Relaxed structures from a DFT study of the reaction Si-O + NH3 → Si-NH2 + H-O of one molecule with one Si-O bond in amorphous Al2SiO5

They can include metastable forms, forms that only their symmetry keeps from distorting, and reference structures, such as a clean host or a free molecule. Many lattices were held, and may come from another functional. Learned potentials proposed many of the starting structures, and made any amorphous part.

A cell of the film with the gas or its products, at a minimum along the reaction's path (28 Al, 3 H, 1 N, 70 O and 14 Si atoms), relaxed in r2SCAN+rVV10:
116
Lattice="10.8917 -0.079 0.1171 -0.082 11.3773 -0.0126 0.1169 -0.006 10.499" pbc="T T T"
Al 3.257 8.314 0.035
Al 9.438 3.246 0.188
Si 7.958 9.851 0.192
O 2.471 5.72 0.325
Al -0.044 7.875 0.344
O 0.792 11.24 0.276
O 6.294 6.357 0.436
O 1.633 8.7 0.593
O 8.409 8.301 0.67
O 10.811 2.407 0.796
O 5.339 0.768 0.925
Al 3.864 2.054 1.007
Si 0.949 10.081 1.34
O 2.158 2.142 1.439
O 4.107 7.579 1.407
O 8.736 4.125 1.491
O 7.251 10.599 1.466
O 10.39 9.278 1.668
Al 3.107 6.132 1.842
Si 6.607 0.627 1.948
O 7.525 1.942 1.951
Si 0.801 2.774 2.038
O 4.58 5.16 2.011
Al 5.626 6.729 2.043
O 10.36 6.814 1.965
O 0.902 4.322 2.448
Al 9.094 8.06 2.357
O 1.902 10.298 2.601
O 4.368 2.415 2.729
Si 7.889 3.431 2.677
O 7.131 7.498 2.777
Al 0.473 5.917 2.972
O 0.217 1.793 3.149
O 6.587 4.276 3.086
O 2.186 6.587 3.247
O 6.093 0.394 3.482
Al 4.893 3.983 3.485
O 9.153 8.683 3.949
O 8.751 3.124 3.998
O 5.076 6.911 3.954
Al 4.462 1.345 4.179
Al 9.725 1.751 4.245
Al 2.312 10.022 4.231
Si 6.454 7.73 4.263
O 6.052 9.314 4.5
O 8.68 0.361 4.587
O 3.687 11.135 4.621
O 3.605 4.824 4.681
O 10.674 5.957 4.65
Al 7.071 10.848 4.699
Al 3.312 6.727 4.81
O 2.58 2.133 4.927
O 5.244 2.76 5.013
O 3.299 8.689 5.016
O 0.896 10.24 5.23
O 7.489 7.361 5.457
Si 8.8 8.379 5.471
Al 4.664 9.943 5.558
O 10.645 1.338 5.755
Al 2.931 3.664 5.827
Si 0.154 6.657 5.945
O 6.023 -0.042 6.014
Si 1.337 1.733 5.952
O 8.251 9.813 6.03
O 1.757 6.978 6.067
Al 9.364 11.26 6.178
O 10.057 7.873 6.343
O 1.306 3.253 6.635
Al 5.592 3.469 6.565
O 4.121 6.751 6.622
O 6.115 5.095 6.772
Si 1.053 10.522 6.824
O 1.935 0.579 6.916
Al 2.982 8.126 7.116
O 3.961 3.403 7.248
O 10.594 5.566 7.242
O 4.511 9.273 7.184
O 8.437 0.694 7.425
Al 6.695 0.636 7.464
O 10.438 10.733 7.507
Si 5.264 6.152 7.629
O 1.836 9.377 7.581
O 6.501 2.409 7.705
O 8.499 4.085 7.664
O 2.084 4.99 8.343
Si 9.475 5.233 8.336
Al 0.84 3.425 8.409
O 6.046 7.403 8.372
Al 5.595 9.246 8.578
O 0.195 1.714 8.739
Si 7.622 3.181 8.68
H 9.943 8.257 8.741
H 0.566 8.903 8.728
O 5.812 11.152 8.705
Al 9.612 0.707 8.81
Al 3.516 3.875 8.957
O 4.687 5.329 8.957
O 8.658 6.444 8.969
O 2.921 7.471 8.962
O 2.157 2.891 9.406
O 10.316 4.214 9.36
Si 1.949 6.175 9.416
N 10.571 8.767 9.364
H 10.235 9.722 9.448
O 8.581 2.16 9.55
O 7.104 9.119 9.562
O 0.462 6.589 9.719
O 6.989 4.071 9.809
Al 7.383 7.293 9.784
O 4.447 9.532 9.971
O 9.005 10.899 9.97
Al 4.648 11.281 10.013
O 3.356 0.866 10.167
Al 1.541 1.433 10.229
O 4.495 3.384 10.447
Al 5.575 4.797 10.5

A cell of the film with the gas or its products, at a minimum along the reaction's path (28 Al, 3 H, 1 N, 70 O and 14 Si atoms), relaxed in r2SCAN+rVV10:
116
Lattice="10.8917 -0.079 0.1171 -0.082 11.3773 -0.0126 0.1169 -0.006 10.499" pbc="T T T"
Si 8.001 9.831 0.085
Al 9.347 3.272 0.156
O 0.73 11.266 0.194
O 6.17 6.389 0.451
Al 3.584 8.409 0.455
O 10.794 2.536 0.73
O 8.348 8.315 0.676
O 1.865 8.821 0.673
O 5.367 0.837 0.814
O 1.371 6.132 0.894
Al 3.812 2.076 0.965
Al 0.371 7.693 1.014
Si 0.999 10.174 1.295
O 7.301 10.672 1.308
O 2.092 2.116 1.394
O 8.655 4.224 1.416
O 10.56 9.173 1.709
Si 6.65 0.665 1.806
Al 2.991 6.3 1.763
O 7.484 2.031 1.879
O 4.251 7.788 1.928
Si 0.718 2.675 2.043
O 4.351 5.191 2.022
Al 5.61 6.571 2.172
O 10.191 6.772 2.303
Al 8.906 8.009 2.366
Si 7.791 3.54 2.592
O 1.928 10.511 2.551
O 4.361 2.383 2.679
O 0.827 4.129 2.674
O 7.134 7.376 2.827
O 6.45 4.393 2.926
O 10.873 1.528 3.094
Al 0.471 5.761 3.057
O 6.16 0.339 3.341
O 2.134 6.599 3.29
Al 4.756 4 3.428
O 8.881 8.944 3.836
O 8.623 3.216 3.926
Al 4.738 1.295 4.067
O 5.129 6.795 4.103
Al 9.601 1.834 4.177
Al 2.285 10.219 4.19
Si 6.459 7.689 4.308
O 6.027 9.281 4.471
O 8.611 0.432 4.562
Al 7.114 10.772 4.609
O 3.705 11.262 4.583
O 3.553 4.825 4.652
Al 3.304 6.695 4.748
O 10.697 5.713 4.758
O 2.2 2.352 4.87
O 5.256 2.774 4.932
O 3.236 8.81 4.975
O 0.848 10.462 5.147
Si 8.792 8.5 5.387
O 7.553 7.407 5.475
Al 4.656 10.005 5.482
O 10.45 1.553 5.759
Al 2.735 3.766 5.772
O 6.021 0.016 5.865
Si 0.139 6.672 5.905
Si 1.114 1.963 6.007
O 1.734 7.005 5.982
O 8.224 9.885 6.029
O 10.141 7.98 6.072
Al 9.361 0.011 6.165
Al 5.48 3.531 6.487
O 6.076 5.146 6.632
O 4.066 6.811 6.553
O 1.152 3.476 6.749
Si 0.987 10.708 6.748
Al 2.926 8.255 6.84
O 1.778 0.797 6.915
O 3.828 3.512 7.142
O 4.513 9.322 7.099
O 10.506 5.781 7.328
Al 6.621 0.678 7.362
O 8.353 0.754 7.427
O 1.847 9.577 7.418
O 10.37 10.819 7.449
Si 5.226 6.188 7.515
O 6.376 2.445 7.649
O 8.43 4.045 7.6
Si 9.322 5.24 8.252
O 5.976 7.412 8.332
Al 0.756 3.515 8.533
Al 5.578 9.248 8.504
Si 7.525 3.165 8.64
O 2.498 7.72 8.6
O 5.76 11.163 8.597
H 1.984 8.564 8.676
Al 9.585 0.675 8.777
O 1.974 5.108 8.817
O 4.678 5.285 8.781
O 10.963 1.731 8.868
Al 3.437 3.925 8.889
O 8.527 6.415 8.968
H 10.898 7.832 9.073
O 2.171 2.795 9.238
O 10.204 4.349 9.373
O 8.482 2.169 9.544
O 7.108 9.123 9.475
O 6.889 4.091 9.743
Si 1.959 6.474 9.682
N 0.279 7.257 9.689
Al 7.296 7.311 9.792
H 10.433 6.476 9.861
O 9.133 10.777 9.871
Al 4.655 11.307 9.947
O 4.518 9.539 9.973
O 3.338 0.846 10.164
Al 1.516 1.442 10.165
O 4.352 3.492 10.437
Al 5.473 4.878 10.378
O 3.474 6.695 10.458

A cell of the film after the reaction (28 Al, 3 H, 1 N, 70 O and 14 Si atoms), relaxed in r2SCAN+rVV10:
116
Lattice="10.8917 -0.079 0.1171 -0.082 11.3773 -0.0126 0.1169 -0.006 10.499" pbc="T T T"
Si 8.001 9.831 0.084
Al 9.349 3.272 0.158
O 0.729 11.266 0.196
O 6.169 6.391 0.451
Al 3.585 8.408 0.457
O 10.795 2.533 0.731
O 8.349 8.316 0.676
O 1.866 8.822 0.674
O 5.365 0.836 0.814
O 1.367 6.131 0.884
Al 3.811 2.075 0.966
Al 0.37 7.69 1.01
Si 0.999 10.173 1.296
O 7.3 10.671 1.307
O 2.092 2.114 1.397
O 8.656 4.221 1.419
O 10.56 9.17 1.71
Si 6.649 0.664 1.806
Al 2.989 6.297 1.759
O 7.48 2.03 1.881
O 4.249 7.786 1.929
Si 0.718 2.674 2.046
O 4.352 5.189 2.016
Al 5.61 6.571 2.172
O 10.191 6.77 2.299
Al 8.91 8.012 2.365
Si 7.79 3.538 2.593
O 1.926 10.511 2.552
O 4.362 2.381 2.68
O 0.826 4.13 2.672
O 7.136 7.375 2.827
O 6.45 4.394 2.925
O 10.871 1.529 3.096
Al 0.468 5.761 3.058
O 6.159 0.337 3.341
O 2.132 6.596 3.286
Al 4.756 3.999 3.426
O 8.886 8.941 3.838
O 8.619 3.215 3.929
Al 4.739 1.293 4.068
O 5.131 6.792 4.101
Al 9.598 1.834 4.18
Al 2.285 10.218 4.191
Si 6.461 7.687 4.307
O 6.028 9.279 4.472
O 8.61 0.43 4.565
O 3.552 4.822 4.649
Al 7.114 10.771 4.611
O 3.705 11.261 4.584
Al 3.303 6.693 4.746
O 10.692 5.715 4.758
O 2.198 2.35 4.871
O 5.256 2.772 4.933
O 3.236 8.807 4.974
O 0.849 10.462 5.149
Si 8.793 8.498 5.389
O 7.554 7.403 5.475
Al 4.657 10.003 5.482
O 10.448 1.552 5.762
Al 2.735 3.764 5.771
O 6.021 0.016 5.866
Si 0.138 6.67 5.906
Si 1.113 1.962 6.009
O 1.735 7.001 5.98
O 8.223 9.883 6.029
O 10.141 7.978 6.077
Al 9.36 0.009 6.167
Al 5.48 3.529 6.488
O 4.068 6.809 6.549
O 6.077 5.143 6.634
O 1.152 3.475 6.749
Si 0.987 10.707 6.749
Al 2.928 8.254 6.838
O 1.777 0.796 6.917
O 3.827 3.511 7.142
O 4.514 9.32 7.098
O 10.505 5.776 7.327
Al 6.62 0.677 7.363
O 8.352 0.752 7.43
O 1.848 9.575 7.417
Si 5.226 6.186 7.515
O 10.37 10.817 7.45
O 8.428 4.045 7.605
O 6.375 2.444 7.652
Si 9.324 5.238 8.255
O 5.978 7.41 8.332
Al 0.756 3.517 8.532
Al 5.578 9.247 8.504
Si 7.522 3.165 8.644
O 2.51 7.72 8.597
O 5.758 11.163 8.597
H 2 8.566 8.674
Al 9.583 0.678 8.779
O 1.973 5.11 8.812
O 4.675 5.285 8.782
O 10.961 1.733 8.867
Al 3.435 3.925 8.889
O 8.532 6.415 8.972
H 10.929 7.878 9.073
O 2.169 2.797 9.243
O 10.206 4.349 9.376
O 8.481 2.169 9.548
O 7.108 9.122 9.473
O 6.886 4.092 9.746
Si 1.959 6.476 9.677
N 0.284 7.279 9.678
H 10.414 6.524 9.824
Al 7.295 7.31 9.791
O 9.133 10.777 9.872
Al 4.653 11.307 9.947
O 4.519 9.538 9.974
O 3.337 0.846 10.164
Al 1.514 1.443 10.168
O 4.35 3.49 10.437
Al 5.469 4.878 10.382
O 3.473 6.696 10.458

A cell of the film with the gas or its products, at a minimum along the reaction's path (28 Al, 3 H, 1 N, 70 O and 14 Si atoms), relaxed in r2SCAN+rVV10:
116
Lattice="10.8393 -0.0528 -0.0692 -0.0423 11.0346 0.3796 -0.0398 0.3741 11.6081" pbc="T T T"
O 2.957 5.002 0.208
Al 4.58 9.615 0.331
O 2.994 8.953 0.384
O 4.294 0.298 0.539
Si 4.346 4.363 0.675
O 5.711 5.179 0.67
O 7.017 7.438 0.726
O 7.466 0.555 0.817
O 0.292 8.756 0.755
Al 9.771 9.776 0.793
O 10.218 0.378 0.892
Si 0.601 3.919 1.388
Si 1.751 9.011 1.408
O 10.205 2.891 1.755
O 0.355 5.406 1.851
O 5.454 9.414 1.872
O 7.018 2.891 2.046
O 1.87 3.158 1.996
Al 6.967 8.566 1.987
O 8.637 9.195 2.037
Si 10.21 1.325 2.14
Si 7.273 1.339 2.154
O 4.404 3.862 2.252
O 1.632 10.372 2.262
O 2.055 7.803 2.567
Al 4.523 10.82 2.721
O 6.114 0.577 3.039
O 8.739 1.179 2.997
Al 0.752 6.639 3.008
O 3.4 1.145 3.07
Al 3.178 2.878 3.079
Al 6.039 3.863 3.057
O 0.266 0.968 3.53
H 10.544 4.306 3.493
O 6.745 5.291 3.597
O 10.252 7.352 3.632
O 7.264 7.865 3.648
Al 9.004 8.472 3.657
O 3.578 9.686 3.816
Al 1.936 11.095 3.794
O 4.787 7.024 3.966
Al 3.221 7.78 4.031
H 0.326 2.98 4.225
O 5.443 2.788 4.34
O 1.877 6.031 4.265
Si 6.306 6.651 4.305
N 0.171 3.979 4.387
Al 9.322 0.515 4.601
Al 5.998 0.941 4.833
O 2.979 3.562 4.781
O 9.065 9.808 4.773
H 10.366 3.996 5.105
Si 1.835 4.822 5.396
O 7.741 1.137 5.499
O 5.44 10.275 5.547
O 2.097 10.858 5.551
Si 4.427 3.111 5.734
Al 3.652 9.897 5.707
O 2.984 8.226 5.755
O 6.778 6.516 5.891
O 4.721 1.488 6.027
O 5.089 4.516 6.18
O 10.27 11.141 6.418
O 2.778 5.707 6.524
O 0.892 4.197 6.59
Al 9.183 9.622 6.627
O 9.35 7.844 6.777
O 7.479 9.422 6.905
Al 1.085 10.712 6.994
Al 6.541 4.972 7.149
Al 7.549 7.631 7.091
Al 2.218 7.499 7.232
Al 7.629 1.698 7.269
O 3.578 3.004 7.279
O 7.242 3.372 7.301
Al 5.793 9.854 7.276
Al 3.689 1.066 7.474
O 1.08 9.007 7.492
O 3.981 10.312 7.508
O 1.909 0.915 7.663
Al 3.701 4.741 7.7
O 6.372 0.349 7.821
O 5.839 8.109 7.904
O 0.75 6.62 7.967
O 7.741 6.096 8.098
Al 0.823 4.874 8.175
Al 10.517 7.985 8.165
O 8.88 1.14 8.351
O 5.164 5.563 8.368
O 9.699 9.7 8.438
O 3.358 7.471 8.563
Si 4.878 7.153 8.821
O 0.308 3.127 8.96
O 2.426 4.709 9.025
Al 1.256 1.629 9.133
O 4.289 1.148 9.233
O 9.786 4.93 9.322
Si 5.806 0.47 9.353
Si 9.609 10.947 9.437
Si 8.668 6.142 9.455
O 9.526 7.457 9.546
O 0.254 0.373 9.684
O 6.646 1.627 10.033
Si 10.226 3.593 10.135
O 5.386 7.25 10.349
O 2.263 2.279 10.433
O 5.544 10.13 10.519
Al 2.421 4.11 10.661
O 7.694 5.856 10.701
O 9.122 2.722 10.787
Al 8.108 1.33 10.9
Al 3.89 1.805 10.886
O 8.796 10.7 10.887
O 4.292 3.468 11.236
O 0.581 4.161 11.303
Si 6.465 6.658 11.4

A cell of the film with the gas or its products, at a minimum along the reaction's path (28 Al, 3 H, 1 N, 70 O and 14 Si atoms), relaxed in r2SCAN+rVV10:
116
Lattice="10.8393 -0.0528 -0.0692 -0.0423 11.0346 0.3796 -0.0398 0.3741 11.6081" pbc="T T T"
Al 4.593 9.601 0.345
O 4.267 0.295 0.505
O 3.043 8.869 0.474
Si 4.378 4.379 0.64
O 5.754 5.183 0.621
O 7.013 7.473 0.734
O 7.472 0.589 0.775
O 0.33 8.739 0.783
Al 9.841 9.811 0.794
O 10.285 0.428 0.858
Si 0.54 4.01 1.394
Si 1.777 8.943 1.472
O 10.19 2.943 1.781
O 0.255 5.515 1.753
O 5.504 9.468 1.864
O 7.045 2.914 2.021
O 1.856 3.302 1.971
Al 7.024 8.623 1.979
O 8.678 9.27 2.027
Si 7.316 1.361 2.127
Si 10.237 1.358 2.126
O 4.429 3.9 2.236
O 1.664 10.302 2.319
O 2.092 7.727 2.664
Al 4.561 10.906 2.673
O 8.763 1.176 2.948
O 6.136 0.617 3.018
O 3.393 1.213 3.004
Al 3.152 2.943 3.027
Al 6.077 3.888 3.037
Al 0.672 6.609 3.046
Al 1.96 0.149 3.393
O 0.349 1.033 3.465
O 6.797 5.324 3.562
O 7.326 7.934 3.65
O 10.309 7.531 3.657
Al 9.053 8.648 3.691
O 3.692 9.77 3.787
O 4.857 7.056 3.91
Al 3.408 7.994 3.919
H 9.769 3.302 4.066
O 1.514 5.571 4.18
Si 6.384 6.694 4.267
O 5.551 2.819 4.356
Al 9.393 0.82 4.69
Al 6.038 0.92 4.824
O 3.069 3.549 4.776
O 9.076 10.018 4.772
N 9.68 2.795 4.953
H 8.861 3.207 5.415
Si 2.002 4.769 5.436
H 10.492 3.085 5.526
O 5.467 10.261 5.549
O 2.133 10.877 5.518
O 7.679 1.117 5.572
Si 4.522 3.111 5.715
O 3.021 8.231 5.66
Al 3.679 9.937 5.697
O 6.817 6.548 5.861
O 4.717 1.474 5.974
O 10.374 0.167 6.075
O 5.141 4.536 6.179
O 0.9 4.106 6.416
O 2.854 5.704 6.477
Al 9.188 9.733 6.577
O 9.374 7.928 6.682
O 7.502 9.465 6.939
Al 7.593 7.681 7.047
Al 1.124 10.738 6.973
Al 6.598 5.009 7.134
Al 2.247 7.534 7.163
Al 7.594 1.694 7.311
O 3.661 3.018 7.273
O 7.304 3.402 7.276
Al 5.809 9.866 7.276
Al 3.725 1.078 7.46
O 1.143 9.019 7.457
O 3.984 10.315 7.497
O 1.948 0.953 7.635
Al 3.776 4.749 7.705
O 6.33 0.367 7.83
O 0.759 6.594 7.792
O 5.852 8.121 7.876
Al 0.829 4.84 8.04
O 7.787 6.149 8.058
Al 10.548 8.003 8.057
O 8.868 1.131 8.364
O 5.219 5.576 8.375
O 9.74 9.713 8.404
O 3.379 7.444 8.5
Si 4.904 7.171 8.803
O 0.312 3.158 8.896
O 2.418 4.714 8.95
Al 1.269 1.658 9.095
O 4.281 1.156 9.24
O 9.783 4.941 9.266
Si 5.797 0.48 9.372
Si 8.713 6.187 9.417
Si 9.638 10.943 9.418
O 9.622 7.467 9.473
O 0.284 0.394 9.647
O 6.671 1.64 9.999
Si 10.241 3.627 10.098
O 5.395 7.29 10.335
O 2.251 2.331 10.404
O 5.54 10.134 10.524
Al 2.397 4.165 10.626
O 9.149 2.738 10.746
O 7.734 5.947 10.666
Al 8.142 1.338 10.863
Al 3.861 1.825 10.875
O 8.847 10.7 10.883
O 4.315 3.462 11.236
O 0.571 4.204 11.282
Si 6.487 6.701 11.384
O 2.975 5.42 11.742

A cell of the film with the gas or its products, at a minimum along the reaction's path (28 Al, 3 H, 1 N, 70 O and 14 Si atoms), relaxed in r2SCAN+rVV10:
116
Lattice="10.8393 -0.0528 -0.0692 -0.0423 11.0346 0.3796 -0.0398 0.3741 11.6081" pbc="T T T"
O 2.986 8.944 0.439
Al 4.557 9.655 0.384
O 4.208 0.349 0.547
Si 4.212 4.399 0.739
O 5.582 5.223 0.749
O 6.756 7.558 0.769
O 0.282 8.674 0.835
Al 9.749 9.701 0.827
O 10.173 0.295 0.943
O 7.438 0.52 0.862
Si 0.549 3.884 1.263
O 1.931 3.088 1.475
Si 1.742 8.991 1.451
O 10.217 2.842 1.758
O 0.373 5.332 1.879
O 6.873 2.9 1.975
O 5.379 9.516 1.961
Al 6.889 8.644 2.051
O 8.61 9.126 2.061
Si 10.138 1.282 2.155
Si 7.204 1.369 2.16
O 4.226 3.9 2.343
O 1.606 10.326 2.326
O 2.093 7.785 2.647
Al 4.438 10.996 2.717
O 8.664 1.22 3.02
Al 2.783 2.952 3.039
Al 0.726 6.624 2.958
O 6.046 0.622 3.07
O 3.237 1.242 3.061
Al 5.931 3.846 3.068
O 0.145 0.847 3.553
O 6.637 5.3 3.574
H 0.23 3.722 3.668
O 10.285 7.351 3.666
O 7.212 7.869 3.673
Al 8.979 8.431 3.696
Al 1.864 11.115 3.838
H 2.858 5.829 3.916
O 4.715 7.031 3.943
O 3.588 9.855 3.863
Al 3.359 8.098 3.96
N 1.109 3.384 4.059
O 1.908 5.771 4.154
Si 6.254 6.649 4.31
O 5.694 2.797 4.474
Al 9.306 0.492 4.612
H 0.829 2.55 4.578
O 3.248 3.548 4.832
O 8.998 9.785 4.798
Al 6.032 0.916 4.878
Si 1.858 4.465 5.351
O 7.753 1.083 5.556
O 5.43 10.244 5.615
O 2.05 10.859 5.591
O 2.958 8.241 5.696
Si 4.584 3.1 5.762
Al 3.628 9.963 5.797
O 6.718 6.557 5.891
O 4.699 1.446 6.007
O 5.106 4.566 6.245
O 0.695 4.068 6.41
O 10.245 11.107 6.442
O 2.633 5.531 6.508
Al 9.143 9.619 6.664
O 9.283 7.836 6.773
O 7.449 9.445 7.01
Al 1.048 10.693 7.043
Al 2.135 7.466 7.15
Al 7.477 7.656 7.103
Al 6.544 4.977 7.221
Al 7.617 1.685 7.308
O 3.672 2.987 7.321
O 7.19 3.35 7.351
Al 5.759 9.874 7.358
Al 3.677 1.11 7.51
O 1.036 8.956 7.467
O 3.933 10.334 7.573
O 1.88 0.956 7.654
Al 3.736 4.731 7.699
O 6.309 0.388 7.872
O 0.677 6.543 7.885
Al 0.941 4.807 7.965
O 5.765 8.13 7.951
O 7.646 6.162 8.123
Al 10.461 7.911 8.153
O 8.855 1.076 8.367
O 5.143 5.573 8.432
O 3.281 7.404 8.454
O 9.703 9.644 8.471
Si 4.79 7.157 8.836
O 0.233 3.213 8.87
O 2.424 4.673 8.986
Al 1.172 1.69 9.095
O 4.254 1.191 9.294
Si 5.774 0.527 9.417
O 9.361 4.799 9.379
Si 8.526 6.162 9.514
Si 9.6 10.901 9.458
O 9.536 7.372 9.569
O 0.248 0.372 9.659
O 6.676 1.646 10.074
Si 10.12 3.599 10.066
O 2.158 2.337 10.399
O 5.16 7.304 10.398
O 5.521 10.181 10.578
Al 2.336 4.172 10.677
O 7.511 6.037 10.746
O 9.245 2.547 10.805
Al 8.117 1.263 10.945
Al 3.76 1.863 10.912
O 8.802 10.63 10.916
O 0.44 4.297 11.186
O 4.19 3.508 11.29
Si 6.251 6.745 11.459
O 2.875 5.504 11.755

A cell of the film after the reaction (28 Al, 3 H, 1 N, 70 O and 14 Si atoms), relaxed in r2SCAN+rVV10:
116
Lattice="10.8393 -0.0528 -0.0692 -0.0423 11.0346 0.3796 -0.0398 0.3741 11.6081" pbc="T T T"
Al 4.52 9.64 0.358
O 4.184 0.328 0.53
O 2.961 8.906 0.462
Si 4.249 4.384 0.701
O 5.63 5.192 0.705
O 6.842 7.509 0.748
O 7.443 0.533 0.837
Al 9.749 9.716 0.827
O 10.197 0.311 0.928
O 0.255 8.643 0.868
Si 0.581 3.871 1.251
O 1.96 3.07 1.447
Si 1.724 8.945 1.481
O 10.236 2.853 1.754
O 0.429 5.325 1.862
O 5.376 9.496 1.908
O 6.9 2.904 1.963
Al 6.878 8.628 2.008
O 8.568 9.197 2.04
Si 10.146 1.292 2.147
Si 7.212 1.37 2.141
O 4.264 3.88 2.298
O 1.58 10.279 2.354
O 2.06 7.717 2.672
Al 4.443 10.964 2.703
Al 0.614 6.649 2.927
O 6.05 0.616 3.044
O 8.672 1.224 3.006
Al 2.822 2.967 3.014
Al 5.955 3.858 3.045
O 3.24 1.233 3.054
O 0.157 0.875 3.55
O 6.68 5.303 3.549
O 10.187 7.429 3.597
O 7.2 7.894 3.648
H 0.255 3.751 3.654
Al 8.912 8.518 3.671
O 3.601 9.802 3.836
Al 1.861 11.116 3.832
O 4.759 7.035 3.931
N 1.154 3.446 4.021
Al 3.358 8.017 3.957
Si 6.28 6.648 4.291
O 5.698 2.801 4.445
H 0.924 2.591 4.535
O 1.205 5.934 4.539
Al 9.312 0.526 4.616
O 3.263 3.625 4.791
O 8.967 9.83 4.801
Al 6.035 0.924 4.855
H 0.569 6.386 5.137
Si 1.844 4.511 5.364
O 7.759 1.102 5.553
O 5.45 10.247 5.59
O 2.062 10.838 5.572
Si 4.579 3.113 5.725
O 2.978 8.22 5.691
Al 3.645 9.94 5.755
O 6.758 6.547 5.868
O 4.684 1.452 5.962
O 5.143 4.546 6.239
O 10.264 11.106 6.433
O 0.787 3.972 6.468
O 2.697 5.564 6.458
O 9.304 7.845 6.737
Al 9.146 9.634 6.655
O 7.46 9.44 7.022
Al 1.066 10.671 7.028
Al 2.185 7.435 7.145
Al 7.491 7.65 7.081
Al 6.562 4.965 7.218
Al 7.622 1.682 7.311
O 3.666 2.985 7.285
Al 5.761 9.865 7.331
O 7.235 3.355 7.374
Al 3.677 1.106 7.471
O 1.067 8.932 7.455
O 3.942 10.327 7.537
O 1.887 0.926 7.649
Al 3.734 4.723 7.676
O 6.304 0.384 7.846
O 0.678 6.508 7.797
O 5.76 8.111 7.905
Al 0.884 4.757 8.008
O 7.669 6.162 8.113
Al 10.491 7.905 8.112
O 8.855 1.063 8.375
O 5.151 5.555 8.418
O 3.292 7.388 8.485
O 9.728 9.643 8.452
Si 4.814 7.141 8.823
O 0.229 3.151 8.884
O 2.409 4.665 8.965
Al 1.191 1.652 9.096
O 4.243 1.181 9.262
O 9.479 4.822 9.3
Si 5.754 0.505 9.388
Si 8.582 6.154 9.481
O 9.58 7.373 9.537
Si 9.61 10.887 9.455
O 0.255 0.35 9.674
O 6.651 1.621 10.056
Si 10.127 3.587 10.063
O 2.171 2.324 10.389
O 5.246 7.289 10.369
O 5.481 10.159 10.545
Al 2.361 4.155 10.658
O 7.589 5.984 10.727
O 9.185 2.596 10.802
Al 8.103 1.266 10.914
Al 3.775 1.85 10.89
O 8.803 10.628 10.909
O 4.213 3.494 11.249
O 0.452 4.28 11.178
Si 6.324 6.708 11.431
O 2.911 5.492 11.72

A cell of the film with the gas or its products, at a minimum along the reaction's path (28 Al, 3 H, 1 N, 70 O and 14 Si atoms), relaxed in r2SCAN+rVV10:
116
Lattice="10.8917 -0.079 0.1171 -0.082 11.3773 -0.0126 0.1169 -0.006 10.499" pbc="T T T"
Si 7.959 9.804 0.116
Al 9.333 3.255 0.185
O 2.004 6.728 0.347
O 0.586 0.047 0.385
O 6.259 6.366 0.364
O 1.685 9.09 0.393
H 2.96 4.147 0.627
Al 0.358 7.762 0.555
O 8.336 8.26 0.629
O 10.783 2.555 0.809
O 5.243 0.732 0.893
H 1.368 4.435 0.883
Al 3.762 1.954 1.017
N 2.292 4.55 1.292
Si 0.855 10.207 1.295
O 4.081 7.634 1.388
O 7.21 10.585 1.363
O 8.616 4.141 1.475
O 2.035 1.998 1.556
O 10.451 9.098 1.567
Al 3.012 6.217 1.774
Si 6.569 0.59 1.854
O 7.435 1.939 1.885
O 4.584 5.217 1.899
O 10.441 6.647 1.956
Al 5.581 6.772 1.955
H 2.348 3.93 2.093
Si 0.599 2.505 2.168
Al 9.115 7.943 2.251
O 1.742 10.344 2.617
O 4.309 2.41 2.705
Si 7.798 3.409 2.655
O 7.064 7.452 2.74
O 0.534 3.948 2.931
O 10.788 1.279 3.122
O 6.506 4.241 3.102
Al 0.412 5.71 3.086
O 2.107 6.512 3.257
O 6.08 0.351 3.406
Al 4.819 3.997 3.451
O 4.986 6.903 3.928
O 9.141 8.58 3.853
O 8.66 3.088 3.967
Al 4.596 1.284 4.104
Si 6.384 7.691 4.22
Al 2.192 10.111 4.238
Al 9.601 1.71 4.262
O 5.983 9.286 4.444
O 8.578 0.349 4.625
O 3.545 4.79 4.625
O 3.631 11.181 4.569
O 10.57 5.944 4.699
Al 7.035 10.777 4.671
Al 3.253 6.703 4.779
O 2.301 2.186 4.897
O 5.158 2.73 5.006
O 3.192 8.734 5.002
O 0.788 10.333 5.255
O 7.438 7.329 5.397
Si 8.767 8.327 5.388
Al 4.604 9.958 5.483
O 10.507 1.412 5.793
Al 2.815 3.648 5.76
O 5.966 -0.03 5.932
O 8.202 9.763 5.936
Si 1.183 1.8 6.029
Si 0.092 6.668 5.97
O 1.704 6.956 6.065
Al 9.29 11.222 6.189
O 10.004 7.883 6.315
Al 5.506 3.471 6.546
O 4.074 6.751 6.552
O 1.226 3.326 6.725
O 6.04 5.08 6.818
Si 0.98 10.552 6.864
O 1.813 0.645 6.97
Al 2.963 8.216 6.993
O 4.511 9.294 7.101
O 3.85 3.468 7.202
O 10.553 5.558 7.264
Al 6.62 0.624 7.412
O 8.355 0.631 7.447
O 1.82 9.421 7.538
O 10.361 10.737 7.543
O 8.48 4.015 7.648
Si 5.171 6.168 7.623
O 6.43 2.395 7.658
Si 9.378 5.233 8.303
O 5.954 7.413 8.346
Al 0.735 3.491 8.474
Al 5.554 9.249 8.527
O 1.94 5.097 8.592
O 5.703 11.178 8.65
Si 7.565 3.131 8.652
Al 9.596 0.621 8.807
O 0.104 1.771 8.772
O 2.962 7.572 8.772
Al 3.438 3.908 8.899
O 8.512 6.408 8.873
O 4.579 5.348 8.985
Si 1.739 6.562 9.199
O 2.1 2.918 9.416
O 10.236 4.316 9.426
O 0.281 7.206 9.373
O 8.522 2.131 9.55
O 7.093 9.134 9.462
Al 7.342 7.318 9.726
O 6.895 4.014 9.767
O 4.447 9.507 9.932
O 9.068 10.804 9.956
Al 4.544 11.251 9.963
O 3.222 0.813 10.181
Al 1.425 1.467 10.211
O 4.397 3.353 10.437
Al 5.54 4.788 10.507
Al 3.316 8.314 10.476
